Relaxed surfaces of Sr4Y4Zr3Mn2Fe3O24 (P21/c)

Miller indices refer to the conventional cell with roughly a = 31.2 Å, b = 5.5 Å, c = 5.7 Å, beta = 90.1°. A slab's termination, or an adsorbate's site, needn't be the most stable one. Unless it was free, the lattice is the bulk crystal's, which may come from another functional.

A (100) slab (6 Fe, 4 Mn, 48 O, 8 Sr, 8 Y and 6 Zr atoms), relaxed in r2SCAN with the first 54 atoms held:
80
Lattice="5.4957 0 0 0 5.6828 0 0 0 44.727" pbc="T T F"
O 3.797 1.828 12.867
O 4.443 4.668 12.866
Fe 2.778 0.056 13.272
Fe 5.458 2.901 13.263
O 1.063 1.165 13.641
O 1.685 4.01 13.641
O 3.374 0.315 15.112
Y 2.663 2.526 15.091
O 4.869 3.157 15.112
Y 0.083 5.367 15.092
O 1.073 1.175 16.53
O 1.673 4.016 16.529
Fe 2.746 0.076 16.959
Fe 5.494 2.917 16.957
O 3.821 1.817 17.386
O 4.421 4.659 17.386
Y 5.411 0.466 18.825
O 0.626 2.677 18.804
Y 2.83 3.308 18.824
O 2.121 5.518 18.803
O 3.811 1.827 20.275
O 4.433 4.665 20.275
Fe 0.03 2.936 20.644
Fe 2.71 0.091 20.652
O 1.049 1.164 21.048
O 1.695 4.007 21.05
O 3.291 0.287 22.517
Y 2.692 2.564 22.543
O 4.962 3.122 22.51
Y 0.053 5.404 22.542
O 1.19 1.302 23.956
O 1.559 4.147 23.957
Mn 2.793 0.102 24.343
Mn 5.443 2.947 24.352
O 3.899 1.77 24.537
O 4.342 4.606 24.534
O 2.474 0.061 26.206
Sr 5.476 0.332 26.206
O 0.28 2.899 26.216
Sr 2.767 3.173 26.208
O 3.775 1.913 28.108
O 4.47 4.754 28.105
Zr 2.756 0.151 28.333
Zr 5.49 2.992 28.333
O 1.041 1.245 28.571
O 1.708 4.089 28.571
O 3.032 0.232 30.445
Sr 2.712 2.81 30.443
O 5.215 3.073 30.447
Sr 0.038 5.651 30.443
O 1.037 1.24 32.322
O 1.714 4.082 32.323
Zr 2.749 0.151 32.566
Zr 0.001 2.992 32.566
O 2.985 0.108 7.695
O 5.262 2.946 7.707
Sr 2.802 2.629 7.824
Sr 5.437 5.472 7.821
O 1.119 1.191 9.373
O 1.626 4.04 9.374
Mn 2.687 0.03 9.53
Mn 0.053 2.875 9.539
O 3.908 1.715 9.927
O 4.33 4.556 9.927
Y 5.448 0.444 11.395
O 0.546 2.698 11.402
Y 2.791 3.287 11.397
O 2.206 5.543 11.408
O 3.8 1.888 32.846
O 4.446 4.729 32.846
O 2.396 0.08 34.687
O 0.355 2.921 34.687
Sr 5.405 0.339 34.757
Sr 2.841 3.181 34.757
O 3.932 1.748 36.451
O 4.315 4.589 36.453
Zr 2.672 0.179 36.701
Zr 0.079 3.02 36.701
O 1.068 1.277 37.072
O 1.683 4.118 37.069

A (100) slab (6 Fe, 4 Mn, 48 O, 8 Sr, 8 Y and 6 Zr atoms), relaxed in r2SCAN with the first 56 atoms held:
80
Lattice="5.4957 0 0 0 5.6828 0 0 0 44.7414" pbc="T T F"
Zr 2.742 0.151 12.177
Zr 0.008 2.992 12.177
O 1.027 1.23 12.403
O 1.722 4.072 12.405
O 3.028 0.244 14.295
Sr 2.728 2.811 14.305
O 5.222 3.082 14.304
Sr 0.02 5.653 14.302
O 1.151 1.373 15.973
O 1.594 4.22 15.976
Mn 2.695 0.196 16.158
Mn 0.046 3.041 16.167
O 3.938 1.841 16.554
O 4.307 4.679 16.554
O 2.215 0.022 18
Y 5.44 0.579 17.968
O 0.543 2.856 17.993
Y 2.801 3.422 17.969
O 3.797 1.979 19.462
O 4.443 4.819 19.461
Fe 2.778 0.207 19.867
Fe 5.458 3.052 19.858
O 1.063 1.316 20.235
O 1.685 4.161 20.235
O 3.374 0.466 21.707
Y 2.663 2.677 21.686
O 4.869 3.308 21.707
Y 0.083 5.518 21.687
O 1.073 1.326 23.125
O 1.673 4.167 23.124
Fe 2.746 0.226 23.554
Fe 5.494 3.067 23.551
O 3.821 1.968 23.98
O 4.421 4.809 23.981
Y 5.411 0.617 25.419
O 0.626 2.828 25.398
Y 2.83 3.459 25.418
O 2.121 5.669 25.398
O 3.811 1.978 26.869
O 4.433 4.815 26.87
Fe 2.71 0.242 27.247
Fe 0.03 3.087 27.238
O 1.049 1.315 27.643
O 1.695 4.157 27.644
O 3.291 0.438 29.112
Y 2.692 2.714 29.137
O 4.962 3.272 29.105
Y 0.053 5.554 29.136
O 1.19 1.453 30.551
O 1.559 4.298 30.551
Mn 2.793 0.253 30.938
Mn 5.443 3.098 30.947
O 3.899 1.921 31.131
O 4.342 4.757 31.129
Sr 5.476 0.483 32.8
Sr 2.767 3.324 32.803
O 1.07 1.279 7.678
O 1.682 4.12 7.684
Zr 2.673 0.18 8.049
Zr 0.078 3.02 8.049
O 3.933 1.747 8.3
O 4.314 4.589 8.296
Sr 5.405 0.337 9.996
Sr 2.842 3.18 9.997
O 2.399 0.082 10.063
O 0.352 2.922 10.065
O 3.803 1.884 11.906
O 4.442 4.723 11.905
O 2.496 0.22 32.807
O 0.258 3.058 32.817
O 3.744 2.103 34.779
O 4.5 4.944 34.777
Zr 2.743 0.307 34.964
Zr 0.008 3.147 34.964
O 0.993 1.358 35.123
O 1.757 4.201 35.124
Sr 5.453 0.138 36.937
Sr 2.794 2.981 36.937
O 2.95 0.411 37.034
O 5.297 3.253 37.036

A (001) slab (12 Fe, 8 Mn, 96 O, 16 Sr, 16 Y and 12 Zr atoms), relaxed in r2SCAN:
160
Lattice="5.4957 0 0 0 31.2172 0 0 0 26.3168" pbc="T T F"
O 4.573 4.226 7.793
O 4.525 27.015 7.791
O 4.57 31.094 7.773
O 4.403 8.192 8.01
O 4.55 11.98 8.239
O 4.575 15.428 8.177
O 4.569 19.452 8.19
O 4.355 22.691 8.163
Sr 0.026 2.045 8.443
O 2.429 29.069 8.529
O 2.805 2.041 8.639
Sr 5.447 24.856 8.56
O 2.481 6.241 8.721
O 2.167 13.725 8.665
Zr 2.917 4.192 8.771
O 2.127 21.178 8.777
Zr 2.899 27.023 8.82
Sr 0.01 29.052 8.816
Zr 2.913 31.101 8.754
Y 5.283 17.454 8.896
O 2.892 24.887 8.898
Sr 5.494 6.228 8.95
Mn 2.872 8.08 8.957
Y 5.216 9.986 9.094
Fe 2.861 12.002 9.095
Fe 2.903 15.439 9.066
Fe 2.907 19.462 9.072
Mn 2.812 22.952 9.058
O 2.998 9.984 9.194
Y 0.039 13.707 9.217
O 3.082 17.448 9.154
Y 5.473 21.194 9.327
O 1.096 0.221 9.907
O 1.091 3.881 9.922
O 1.042 26.745 9.897
O 1.113 11.515 10.092
O 1.091 15.971 10.084
O 1.077 18.929 10.129
O 1.153 8.422 10.173
O 1.097 23.253 10.185
O 3.789 4.311 10.537
O 3.785 30.924 10.52
O 3.951 7.928 10.648
O 3.77 27.268 10.571
O 3.77 12.208 10.807
O 3.768 15.135 10.762
O 3.784 19.75 10.768
O 3.964 22.647 10.802
Sr 2.676 2.023 11.385
Y 2.608 9.945 11.438
Y 2.548 17.445 11.379
O 0.609 13.72 11.525
Sr 2.695 24.932 11.501
O 0.343 29.085 11.519
O 0.286 6.197 11.626
Zr 0.063 31.155 11.637
Zr 0.047 4.084 11.662
Mn 5.458 8.032 11.72
Fe 5.474 15.538 11.738
O 0.561 21.21 11.68
Zr 0.064 27.019 11.658
O 5.152 2.024 11.756
O 5.003 9.942 11.768
Fe 0.02 11.907 11.768
Fe 5.467 19.333 11.76
Mn 0.036 23.028 11.795
Sr 2.793 6.174 11.938
O 4.839 17.434 11.865
O 5.208 24.894 11.856
Sr 2.837 29.107 12.003
Y 2.785 13.694 12.214
Y 2.801 21.229 12.216
O 1.651 0.26 12.896
O 1.661 3.795 12.888
O 1.631 8.465 12.899
O 1.621 11.429 12.864
O 1.603 15.994 12.868
O 1.627 18.902 12.875
O 1.665 26.776 12.884
O 1.681 23.237 12.972
O 4.429 7.886 13.342
O 4.413 4.346 13.431
O 4.375 12.221 13.44
O 4.351 15.129 13.447
O 4.379 22.658 13.416
O 4.409 27.327 13.427
O 4.399 30.863 13.419
O 4.368 19.694 13.451
Y 0.053 9.894 14.099
Y 0.037 17.429 14.101
Sr 0.089 2.015 14.312
O 2.091 13.689 14.45
Sr 0.045 24.949 14.377
O 2.46 6.229 14.459
Mn 2.784 8.094 14.52
Fe 2.768 19.216 14.547
O 2.255 21.181 14.546
O 3.308 9.913 14.635
Fe 2.72 11.79 14.555
Fe 2.726 15.585 14.577
Mn 2.71 23.091 14.595
O 2.404 29.099 14.559
Zr 2.812 4.103 14.657
O 3.033 24.925 14.689
Zr 2.795 27.039 14.653
Zr 2.811 31.185 14.678
O 3.09 2.038 14.797
Sr 5.443 6.19 14.814
O 3.357 17.403 14.789
Y 5.296 13.678 14.936
Y 5.356 21.178 14.877
Sr 5.424 29.099 14.93
O 1.216 8.476 15.513
O 1.036 11.373 15.547
O 1.022 18.915 15.508
O 1.02 15.988 15.553
O 1.022 3.855 15.744
O 1.203 23.195 15.667
O 1.037 0.198 15.795
O 1.041 26.812 15.778
O 3.845 7.869 16.13
O 3.901 22.701 16.142
O 3.825 12.194 16.186
O 3.839 15.152 16.231
O 3.861 19.608 16.223
O 3.79 4.377 16.419
O 3.839 27.242 16.393
O 3.844 30.901 16.408
Y 2.725 9.929 16.988
Y 2.786 17.416 17.098
O 0.25 21.139 17.121
Fe 0.159 11.661 17.243
O 0.335 13.675 17.161
Fe 0.156 15.684 17.249
Fe 0.113 19.121 17.22
Y 2.468 21.136 17.22
Mn 0.064 8.171 17.257
O 0.144 6.236 17.417
Y 2.535 13.669 17.419
Mn 0.124 23.043 17.358
Sr 2.746 24.895 17.365
Sr 2.758 2.071 17.499
Zr 0.151 4.099 17.495
O 4.875 9.945 17.537
Zr 0.169 26.93 17.544
Zr 0.165 0.021 17.561
O 4.915 17.398 17.65
O 5.229 24.881 17.594
O 0.057 29.081 17.676
O 5.177 2.053 17.786
Sr 2.699 6.267 17.755
Sr 2.773 29.077 17.872
O 1.821 11.671 18.125
O 1.827 15.695 18.139
O 1.802 19.143 18.075
O 1.607 8.432 18.152
O 1.655 22.931 18.305
O 1.822 0.028 18.542
O 1.777 4.108 18.524
O 1.825 26.897 18.522

A (010) slab (12 Fe, 8 Mn, 96 O, 16 Sr, 16 Y and 12 Zr atoms), relaxed in r2SCAN:
160
Lattice="5.6828 0 0 0.1508 31.2168 0 0 0 26.0226" pbc="T T F"
O 4.685 0.057 7.707
O 4.655 4.121 7.736
O 4.816 26.969 7.73
O 4.633 23.034 8.048
O 4.573 8.505 8.157
O 4.835 11.719 8.215
O 4.802 15.789 8.258
O 4.744 19.172 8.285
O 2.793 29.139 8.285
Sr 0.235 29.131 8.369
Sr 0.086 2.095 8.61
O 2.9 6.302 8.642
Sr 5.622 6.285 8.577
O 2.657 2.073 8.735
O 3.016 13.713 8.72
Zr 3.174 27.112 8.72
Zr 3.181 31.181 8.693
Zr 3.025 4.206 8.76
Sr 0.205 24.976 8.76
O 3.003 21.23 8.894
Mn 3.044 23.105 8.925
O 2.817 25.009 8.931
Mn 3.031 8.167 9.032
Fe 3.149 11.846 9.039
Y 0.285 17.495 9.027
Y 0.259 10.015 9.13
Y 5.387 13.739 9.084
Fe 3.112 15.577 9.117
O 2.541 10.029 9.233
Fe 3.073 19.335 9.16
Y 5.318 21.235 9.177
O 2.573 17.449 9.351
O 1.094 4.356 9.799
O 1.247 27.235 9.789
O 1.273 31.026 9.785
O 1.159 7.93 10.052
O 1.109 12.237 10.119
O 1.182 15.181 10.102
O 1.177 19.707 10.059
O 1.233 22.78 10.128
O 3.887 4.252 10.518
O 4.058 27.311 10.466
O 4.049 31.022 10.454
O 4.05 7.996 10.707
O 4.217 22.745 10.728
O 3.97 12.113 10.79
O 3.994 15.199 10.8
O 3.979 19.691 10.834
O 5.467 17.471 11.114
O 5.583 2.065 11.185
O 5.563 9.938 11.296
O 5.706 24.981 11.326
Zr 0.058 0.007 11.499
Zr 0.046 4.117 11.545
Y 2.442 13.675 11.485
Y 2.498 21.315 11.497
Zr 0.205 27.095 11.527
Sr 2.984 2.038 11.596
Sr 2.651 6.195 11.579
Mn 5.714 8.056 11.628
Sr 3.131 25.075 11.588
Fe 0.075 15.581 11.735
Fe 0.1 19.363 11.708
Mn 5.749 23.132 11.739
Sr 2.891 29.17 11.65
Fe 5.728 11.894 11.773
Y 3.294 17.481 11.788
O 0.071 6.202 11.929
Y 3.289 9.931 11.851
O 0.216 29.154 11.866
O 0.294 21.292 12.228
O 0.285 13.728 12.358
O 1.762 11.394 12.704
O 1.752 16.09 12.706
O 1.776 18.922 12.687
O 1.843 23.373 12.713
O 1.832 26.908 12.741
O 1.648 0.245 12.779
O 1.674 3.842 12.756
O 1.76 8.439 12.802
O 4.489 0.244 13.251
O 4.514 3.844 13.284
O 4.601 8.441 13.251
O 4.597 11.388 13.344
O 4.598 16.091 13.315
O 4.622 18.922 13.311
O 4.677 23.372 13.285
O 4.673 26.903 13.273
O 3.129 13.734 13.675
O 3.127 21.284 13.771
O 2.91 6.206 14.119
Y 0.436 9.929 14.218
Y 0.451 17.494 14.234
O 3.059 29.152 14.158
Fe 2.888 11.899 14.273
Fe 2.911 15.587 14.286
Fe 2.945 19.362 14.287
Mn 2.913 23.136 14.254
Sr 0.142 2.034 14.435
Mn 2.867 8.053 14.421
Sr 0.29 25.065 14.422
Sr 5.732 29.164 14.375
Zr 2.9 0.003 14.529
Zr 2.886 4.11 14.493
Sr 5.487 6.178 14.457
Y 5.282 13.704 14.544
Y 5.34 21.31 14.492
Zr 3.047 27.089 14.489
O 2.859 24.985 14.687
O 2.694 9.932 14.781
O 2.743 2.062 14.851
O 2.629 17.482 14.89
O 1.139 12.161 15.243
O 1.148 15.227 15.228
O 1.144 19.706 15.178
O 1.196 7.966 15.338
O 1.375 22.734 15.27
O 1.045 4.243 15.522
O 1.218 27.304 15.552
O 1.207 31.016 15.573
O 3.969 12.252 15.932
O 4.018 15.201 15.923
O 4.025 19.717 15.915
O 4.081 22.776 15.86
O 3.996 7.922 16.007
O 3.933 4.35 16.241
O 4.093 27.223 16.228
O 4.114 31.016 16.244
O 5.402 10.034 16.721
O 5.422 17.471 16.682
Y 2.498 21.231 16.805
Y 3.099 10.017 16.923
Y 2.545 13.751 16.946
Fe 0.28 15.602 16.919
Fe 0.248 19.361 16.868
Mn 0.181 8.149 16.991
Fe 0.294 11.876 16.974
Y 3.139 17.504 16.98
Mn 0.222 23.086 17.082
O 5.666 24.987 17.081
O 0.134 21.235 17.157
Sr 3.06 24.968 17.245
O 5.496 2.061 17.299
Zr 0.18 4.193 17.279
O 0.179 13.74 17.317
Zr 0.337 27.097 17.297
Zr 0.339 31.168 17.334
Sr 2.926 2.084 17.425
O 0.06 6.291 17.402
Sr 2.767 6.276 17.461
O 1.938 19.188 17.72
Sr 3.079 29.117 17.652
O 5.638 29.123 17.735
O 1.98 11.729 17.809
O 1.971 15.805 17.771
O 1.716 8.505 17.877
O 1.807 23.029 17.945
O 1.843 0.042 18.321
O 1.809 4.107 18.304
O 1.979 26.954 18.286

A (101) slab (12 Fe, 8 Mn, 96 O, 16 Sr, 16 Y and 12 Zr atoms), relaxed in r2SCAN:
160
Lattice="5.4957 0 0 0 31.7032 0 0 0 27.4763" pbc="T T F"
O 4.627 5.981 7.71
O 2.427 7.994 8.05
O 3.751 21.584 8.222
O 0.566 22.981 8.282
Mn 2.674 9.84 8.431
O 4.608 1.704 8.457
Sr 0.008 8.05 8.619
Zr 2.949 6.079 8.676
Sr 0.07 3.944 8.759
O 2.835 3.976 8.914
O 3.6 17.568 8.897
Fe 5.353 21.616 9.038
Y 2.591 23.406 9.122
O 4.515 29.389 9.113
Y 2.911 19.673 9.325
Zr 2.95 1.867 9.428
O 1.497 10.932 9.382
O 3.614 14.155 9.487
O 5.082 19.747 9.486
O 1.61 25.459 9.529
O 2.462 31.549 9.548
O 4.103 10.091 9.705
O 0.499 15.931 9.678
Fe 5.285 17.689 9.757
Sr 0.041 31.546 9.8
O 1.138 6.034 9.877
Sr 5.459 27.266 10.025
O 1.523 21.372 10.065
O 4.096 25.03 10.072
Y 2.644 15.993 10.207
Zr 2.938 29.571 10.199
O 3.861 6.631 10.353
Fe 5.278 14.286 10.375
O 1.143 2.432 10.493
Y 2.831 12.274 10.562
O 1.543 18.422 10.642
O 4.381 22.22 10.694
O 3.007 27.505 10.691
O 5.07 12.375 10.839
Mn 0.094 10.512 10.87
Mn 2.633 25.678 10.977
O 0.427 8.613 11.08
O 3.827 2.031 11.192
O 1.048 29.462 11.232
O 2.119 23.801 11.323
O 1.593 13.973 11.43
Sr 2.909 8.674 11.548
O 4.389 17.743 11.465
Zr 0.114 6.57 11.581
Sr 2.726 4.464 11.659
Y 0.097 20.112 11.685
Y 5.355 24.066 11.66
Fe 2.748 22.061 11.813
O 3.803 30.182 11.856
O 5.199 4.534 11.992
O 4.386 14.887 11.984
O 3.277 20.159 12.058
O 1.004 26.14 12.082
Zr 0.111 2.439 12.241
O 1.582 11.065 12.159
Fe 2.669 18.265 12.362
O 0.406 0.381 12.474
O 2.064 16.441 12.454
O 4.263 10.605 12.597
O 3.832 25.582 12.705
O 1.712 6.461 12.829
O 1.085 21.727 12.9
Zr 0.104 30.049 12.928
Sr 2.885 0.5 12.969
Fe 2.682 14.665 13.029
Y 0.049 12.697 13.056
Y 5.381 16.585 13.122
O 4.442 7.152 13.24
Sr 2.721 27.925 13.182
O 3.778 22.656 13.347
O 1.696 2.987 13.43
O 1.03 18.894 13.382
O 3.239 12.823 13.537
O 5.192 28.045 13.505
Mn 2.77 10.952 13.741
Mn 0.022 26.204 13.738
O 0.491 24.332 13.942
O 4.444 2.466 14.049
O 2.445 9.11 13.974
O 1.03 14.5 14.131
O 3.778 18.262 14.096
O 1.695 30.004 14.24
Sr 5.469 9.23 14.297
Y 2.634 20.572 14.355
Fe 5.43 22.49 14.449
Y 2.796 24.459 14.423
Sr 0.137 4.952 14.51
Zr 2.851 7.107 14.551
O 3.833 15.43 14.578
O 4.46 30.695 14.65
O 1.084 11.574 14.774
O 1.515 26.551 14.882
O 3.154 5.072 15.005
O 4.812 20.715 15.024
Fe 5.417 18.891 15.116
Zr 2.859 3.013 15.239
O 4.329 26.091 15.32
O 3.753 11.016 15.397
O 0.53 16.997 15.419
O 2.451 0.918 15.488
O 1.638 22.269 15.494
O 1.055 6.974 15.623
Fe 0 15.094 15.663
Sr 5.474 0.988 15.82
Y 2.608 13.088 15.821
Y 2.845 17.044 15.792
Sr 0.161 28.481 15.931
Zr 2.862 30.586 15.898
O 1.642 19.413 16.013
O 4.341 23.182 16.049
O 3.796 7.694 16.247
O 4.868 13.355 16.154
O 1.079 3.422 16.287
O 3.175 28.542 16.399
Mn 5.381 11.478 16.502
O 2.323 24.78 16.639
Mn 2.842 26.644 16.609
O 0.258 9.651 16.789
O 1.633 14.935 16.785
O 4.292 18.733 16.835
Y 0.083 24.882 16.917
O 3.891 3.02 16.987
Fe 2.531 22.869 17.103
O 1.113 30.525 17.126
Zr 0.19 7.585 17.281
Y 5.392 21.163 17.271
O 1.347 12.126 17.408
O 4.271 15.784 17.414
Sr 2.71 9.89 17.455
O 3.886 31.121 17.603
Sr 2.789 5.609 17.68
Fe 2.536 19.466 17.721
O 3.246 21.223 17.8
O 1.356 27.064 17.774
O 5.21 5.607 17.932
O 4.356 11.7 17.949
O 2.334 17.409 17.991
O 0.866 23 17.991
Zr 0.202 3.585 18.051
O 4.245 26.223 18.097
Y 0.163 17.483 18.154
O 1.766 7.767 18.367
Y 5.34 13.751 18.355
Fe 2.605 15.54 18.44
O 0.087 1.476 18.565
O 0.852 19.588 18.581
Sr 2.817 1.508 18.72
Zr 0.201 31.077 18.804
Sr 2.756 29.106 18.86
O 1.86 3.748 19.023
Mn 5.422 27.315 19.048
O 3.312 14.173 19.194
O 1.003 15.573 19.257
O 5.175 29.161 19.429
O 1.879 31.175 19.769
